Relaxed point defects in AcSCl (R-3m)

Each is one defect in a periodic cell, named by the atoms that it adds and removes. Nearby atoms may have rearranged, and its site needn't be the most stable one. Unless it was free, the lattice is the bulk crystal's, which may come from another functional.

One S vacancy (Ac16Cl16S15, charge +2), loosely relaxed in r2SCAN+rVV10:
47
Lattice="-4.976 -8.6187 0 -9.952 0 0 -4.976 -2.8729 -16.3428" pbc="T T T"
Cl -14.926 -8.619 -15.452
Cl -9.943 -8.978 -15.202
Cl -12.743 -4.126 -15.203
Cl -7.144 -4.126 -15.215
Ac -17.264 -9.968 -14.189
Ac -12.577 -9.973 -14.198
Ac -14.925 -5.909 -14.198
Ac -9.951 -5.747 -14.073
S -12.434 -7.18 -13.411
S -7.473 -7.171 -13.405
S -9.946 -2.887 -13.405
S -17.556 -10.138 -11.295
S -12.27 -10.144 -11.305
S -14.917 -5.559 -11.305
S -9.953 -5.746 -11.147
Ac -12.454 -7.19 -10.432
Ac -7.466 -7.18 -10.43
Ac -9.952 -2.873 -10.429
Ac -4.967 -2.87 -10.104
Cl -14.929 -8.619 -9.286
Cl -9.953 -8.594 -9.081
Cl -12.418 -4.324 -9.081
Cl -7.478 -4.318 -9.081
Cl -12.476 -7.204 -7.307
Cl -7.42 -7.203 -7.305
Cl -9.947 -2.826 -7.305
Cl -4.969 -2.87 -7.175
Ac -14.922 -8.616 -5.942
Ac -9.946 -8.608 -5.921
Ac -12.427 -4.311 -5.921
Ac -7.467 -4.312 -5.922
S -9.953 -5.746 -5.231
S -4.977 -5.747 -5.182
S -7.466 -1.436 -5.181
S -2.486 -1.435 -5.181
S -14.926 -8.618 -2.974
S -9.95 -8.644 -2.964
S -12.46 -4.295 -2.964
S -7.442 -4.297 -2.966
Ac -4.979 -5.759 -2.254
Ac -9.959 -5.748 -2.32
Ac -7.478 -1.431 -2.252
Ac -2.48 -1.431 -2.252
Cl -12.405 -7.161 -0.922
Cl -7.504 -7.157 -0.926
Cl -9.952 -2.919 -0.926
Cl -4.979 -2.876 -0.743

One S vacancy (Ac16Cl16S15), loosely relaxed in r2SCAN+rVV10:
47
Lattice="-4.976 -8.6187 0 -9.952 0 0 -4.976 -2.8729 -16.3428" pbc="T T T"
Cl -9.944 -8.684 -15.398
Cl -14.951 -8.625 -15.424
Cl -12.492 -4.272 -15.394
Cl -7.4 -4.274 -15.411
Ac -17.456 -10.079 -14.091
Ac -12.366 -10.091 -14.085
Ac -14.921 -5.672 -14.086
Ac -9.948 -5.745 -14.093
S -12.448 -7.189 -13.386
S -7.46 -7.177 -13.378
S -9.944 -2.87 -13.379
S -17.419 -10.061 -11.166
S -12.415 -10.058 -11.166
S -14.915 -5.726 -11.166
S -9.949 -5.744 -11.144
Ac -4.973 -2.872 -10.468
Ac -12.44 -7.183 -10.42
Ac -7.466 -7.18 -10.422
Ac -9.95 -2.875 -10.42
Cl -14.928 -8.618 -9.107
Cl -9.948 -8.625 -9.099
Cl -12.443 -4.304 -9.097
Cl -7.456 -4.306 -9.104
Cl -12.433 -7.181 -7.266
Cl -7.457 -7.178 -7.267
Cl -9.943 -2.871 -7.266
Cl -4.97 -2.871 -7.248
Ac -14.921 -8.617 -5.943
Ac -9.944 -8.62 -5.94
Ac -12.436 -4.305 -5.939
Ac -7.455 -4.306 -5.941
S -4.976 -5.751 -5.196
S -9.952 -5.746 -5.192
S -7.468 -1.434 -5.195
S -2.482 -1.433 -5.199
S -14.928 -8.619 -2.982
S -9.951 -8.625 -2.973
S -12.445 -4.304 -2.972
S -7.458 -4.307 -2.978
Ac -4.982 -5.753 -2.239
Ac -9.959 -5.748 -2.218
Ac -7.474 -1.436 -2.238
Ac -2.488 -1.435 -2.24
Cl -12.454 -7.191 -0.923
Cl -7.467 -7.18 -0.915
Cl -9.952 -2.872 -0.917
Cl -4.983 -2.875 -0.87

One S vacancy (Ac16Cl16S15, charge -2, atomic moments summing to 0.6 μB), relaxed in r2SCAN+rVV10:
47
Lattice="-4.976 -8.6187 0 -9.952 0 0 -4.976 -2.8729 -16.3428" pbc="T T T"
Cl -9.923 -8.706 -15.465
Cl -14.992 -8.642 -15.461
Cl -7.385 -4.269 -15.469
Cl -12.499 -4.247 -15.464
Ac -17.53 -10.126 -13.969
Ac -12.267 -10.136 -13.965
Ac -9.956 -5.747 -14.019
Ac -14.907 -5.567 -13.968
S -12.446 -7.191 -13.429
S -7.464 -7.166 -13.374
S -9.933 -2.88 -13.381
S -17.334 -10.008 -11.057
S -12.511 -10.018 -11.055
S -14.934 -5.825 -11.057
S -9.951 -5.747 -11.099
Ac -4.956 -2.865 -10.735
Ac -12.416 -7.167 -10.478
Ac -7.476 -7.171 -10.43
Ac -9.947 -2.894 -10.436
Cl -9.947 -8.641 -9.065
Cl -12.457 -4.297 -9.062
Cl -7.443 -4.298 -9.07
Cl -14.93 -8.619 -9.011
Cl -12.419 -7.175 -7.237
Cl -7.473 -7.167 -7.224
Cl -9.94 -2.891 -7.227
Cl -4.972 -2.872 -7.181
Ac -14.922 -8.617 -5.959
Ac -9.948 -8.627 -5.959
Ac -12.442 -4.306 -5.959
Ac -7.449 -4.303 -5.956
S -4.974 -5.765 -5.187
S -9.955 -5.748 -5.165
S -7.479 -1.428 -5.186
S -2.474 -1.43 -5.193
S -14.937 -8.623 -2.981
S -9.949 -8.641 -2.977
S -12.458 -4.297 -2.975
S -7.452 -4.304 -2.982
Ac -9.965 -5.752 -2.156
Ac -4.985 -5.757 -2.215
Ac -7.479 -1.438 -2.216
Ac -2.489 -1.436 -2.214
Cl -12.462 -7.197 -0.981
Cl -7.471 -7.174 -0.939
Cl -9.946 -2.877 -0.945
Cl -4.989 -2.88 -0.855

One S vacancy (Ac16Cl16S15, charge -4), loosely relaxed in r2SCAN+rVV10:
47
Lattice="-4.976 -8.6187 0 -9.952 0 0 -4.976 -2.8729 -16.3428" pbc="T T T"
Cl -9.944 -8.667 -15.454
Cl -7.423 -4.287 -15.499
Cl -14.965 -8.635 -15.442
Cl -12.494 -4.272 -15.403
Ac -17.493 -10.077 -14.082
Ac -12.234 -10.201 -13.951
Ac -9.929 -5.747 -14.028
Ac -14.972 -5.567 -13.992
S -12.463 -7.187 -13.422
S -7.429 -7.203 -13.422
S -9.962 -2.844 -13.415
S -17.375 -10.068 -11.151
S -14.862 -5.809 -11.079
S -9.96 -5.732 -11.091
S -12.526 -9.975 -11.032
Ac -5.035 -2.861 -10.652
Ac -7.46 -7.153 -10.474
Ac -12.373 -7.173 -10.447
Ac -9.911 -2.898 -10.45
Cl -14.974 -8.617 -9.06
Cl -9.907 -8.642 -9.091
Cl -12.458 -4.271 -9.093
Cl -7.434 -4.314 -9.084
Cl -12.386 -7.171 -7.295
Cl -7.494 -7.144 -7.282
Cl -9.916 -2.911 -7.279
Cl -4.981 -2.872 -7.313
Ac -9.934 -8.687 -5.863
Ac -14.969 -8.617 -5.936
Ac -12.498 -4.267 -5.88
Ac -7.392 -4.284 -5.854
S -4.912 -5.816 -5.284
S -7.514 -1.369 -5.274
S -2.422 -1.431 -5.283
S -9.962 -5.737 -5.195
S -14.922 -8.632 -2.976
S -10 -8.551 -2.903
S -12.398 -4.366 -2.908
S -7.547 -4.328 -2.908
Ac -5.006 -5.69 -2.337
Ac -7.408 -1.486 -2.329
Ac -2.539 -1.451 -2.335
Ac -9.926 -5.748 -2.198
Cl -12.509 -7.22 -0.926
Cl -7.441 -7.194 -0.881
Cl -9.953 -2.836 -0.895
Cl -4.995 -2.878 -0.814

One S vacancy (Ac16Cl16S15, charge -3, atomic moments summing to 0.9 μB), relaxed in r2SCAN+rVV10:
47
Lattice="-4.976 -8.6187 0 -9.952 0 0 -4.976 -2.8729 -16.3428" pbc="T T T"
Cl -9.937 -8.668 -15.462
Cl -12.478 -4.263 -15.463
Cl -7.419 -4.276 -15.468
Cl -14.977 -8.65 -15.433
Ac -17.543 -10.127 -13.995
Ac -12.278 -10.128 -13.986
Ac -9.96 -5.745 -14.026
Ac -14.913 -5.553 -13.987
S -12.456 -7.184 -13.412
S -7.462 -7.163 -13.367
S -9.941 -2.876 -13.367
S -17.34 -10.005 -11.068
S -12.517 -10.014 -11.065
S -14.938 -5.818 -11.064
S -9.956 -5.745 -11.1
Ac -4.964 -2.859 -10.729
Ac -12.42 -7.163 -10.455
Ac -7.48 -7.167 -10.416
Ac -9.952 -2.893 -10.419
Cl -9.951 -8.638 -9.075
Cl -12.46 -4.291 -9.075
Cl -7.454 -4.297 -9.078
Cl -14.934 -8.615 -9.027
Cl -12.408 -7.162 -7.257
Cl -4.976 -2.87 -7.272
Cl -7.487 -7.156 -7.239
Cl -9.942 -2.901 -7.24
Ac -9.952 -8.667 -5.907
Ac -14.946 -8.621 -5.946
Ac -12.485 -4.281 -5.907
Ac -7.408 -4.274 -5.897
S -4.956 -5.803 -5.229
S -9.954 -5.743 -5.173
S -7.51 -1.387 -5.232
S -2.451 -1.416 -5.226
S -14.941 -8.623 -2.98
S -9.969 -8.571 -2.939
S -12.409 -4.338 -2.939
S -7.518 -4.332 -2.939
Ac -4.988 -5.699 -2.275
Ac -7.432 -1.463 -2.277
Ac -2.537 -1.459 -2.268
Ac -9.955 -5.746 -2.15
Cl -12.497 -7.207 -0.943
Cl -7.444 -7.189 -0.914
Cl -9.956 -2.845 -0.909
Cl -4.99 -2.876 -0.83

One S vacancy (Ac16Cl16S15, charge -1, atomic moments summing to 0.3 μB), relaxed in r2SCAN+rVV10:
47
Lattice="-4.976 -8.6187 0 -9.952 0 0 -4.976 -2.8729 -16.3428" pbc="T T T"
Cl -9.933 -8.695 -15.457
Cl -7.389 -4.275 -15.461
Cl -14.956 -8.632 -15.445
Cl -12.519 -4.253 -15.409
Ac -17.466 -10.056 -14.056
Ac -9.946 -5.749 -14.06
Ac -12.291 -10.132 -13.985
Ac -14.943 -5.664 -14.035
S -12.445 -7.181 -13.413
S -7.458 -7.175 -13.386
S -9.952 -2.876 -13.389
S -17.376 -10.069 -11.137
S -12.512 -10.02 -11.072
S -14.887 -5.768 -11.127
S -9.945 -5.739 -11.129
Ac -5.012 -2.842 -10.614
Ac -12.401 -7.181 -10.454
Ac -7.464 -7.182 -10.444
Ac -9.945 -2.895 -10.43
Cl -14.948 -8.609 -9.063
Cl -9.93 -8.63 -9.089
Cl -12.459 -4.295 -9.085
Cl -7.442 -4.317 -9.097
Cl -12.422 -7.184 -7.26
Cl -9.934 -2.881 -7.251
Cl -7.469 -7.169 -7.249
Cl -4.978 -2.865 -7.24
Ac -14.921 -8.616 -5.964
Ac -9.946 -8.622 -5.953
Ac -12.44 -4.305 -5.961
Ac -7.451 -4.303 -5.955
S -4.973 -5.755 -5.203
S -9.955 -5.745 -5.184
S -7.472 -1.43 -5.192
S -2.478 -1.433 -5.206
S -14.93 -8.619 -2.991
S -9.949 -8.631 -2.979
S -12.45 -4.301 -2.977
S -7.454 -4.304 -2.984
Ac -4.985 -5.754 -2.237
Ac -9.956 -5.75 -2.194
Ac -7.476 -1.437 -2.231
Ac -2.488 -1.432 -2.236
Cl -12.453 -7.195 -0.951
Cl -7.465 -7.18 -0.923
Cl -9.947 -2.873 -0.937
Cl -4.994 -2.871 -0.867

One S vacancy (Ac16Cl16S15, charge +1, atomic moments summing to 0.2 μB), loosely relaxed in r2SCAN+rVV10:
47
Lattice="-4.976 -8.6187 0 -9.952 0 0 -4.976 -2.8729 -16.3428" pbc="T T T"
Cl -14.935 -8.621 -15.39
Cl -9.946 -8.771 -15.339
Cl -12.567 -4.23 -15.338
Cl -7.321 -4.228 -15.347
Ac -17.378 -10.035 -14.132
Ac -12.466 -10.035 -14.138
Ac -14.923 -5.781 -14.137
Ac -9.948 -5.745 -14.092
S -12.444 -7.185 -13.397
S -7.463 -7.18 -13.389
S -9.949 -2.873 -13.39
S -17.47 -10.089 -11.213
S -12.36 -10.093 -11.221
S -14.919 -5.662 -11.22
S -9.951 -5.746 -11.151
Ac -12.448 -7.187 -10.423
Ac -7.467 -7.179 -10.421
Ac -9.95 -2.875 -10.421
Ac -4.969 -2.871 -10.289
Cl -14.929 -8.619 -9.178
Cl -9.952 -8.61 -9.094
Cl -12.431 -4.315 -9.094
Cl -7.468 -4.312 -9.095
Cl -12.451 -7.19 -7.284
Cl -7.443 -7.188 -7.282
Cl -9.945 -2.853 -7.282
Cl -4.97 -2.871 -7.254
Ac -14.921 -8.617 -5.939
Ac -9.945 -8.613 -5.931
Ac -12.43 -4.309 -5.931
Ac -7.461 -4.31 -5.931
S -9.953 -5.746 -5.203
S -4.976 -5.745 -5.193
S -7.462 -1.437 -5.192
S -2.488 -1.437 -5.193
S -14.926 -8.618 -2.97
S -9.949 -8.632 -2.971
S -12.45 -4.301 -2.97
S -7.45 -4.302 -2.972
Ac -9.958 -5.748 -2.263
Ac -4.979 -5.753 -2.245
Ac -7.473 -1.435 -2.245
Ac -2.484 -1.434 -2.244
Cl -12.421 -7.171 -0.913
Cl -7.493 -7.164 -0.913
Cl -9.951 -2.904 -0.913
Cl -4.978 -2.873 -0.818
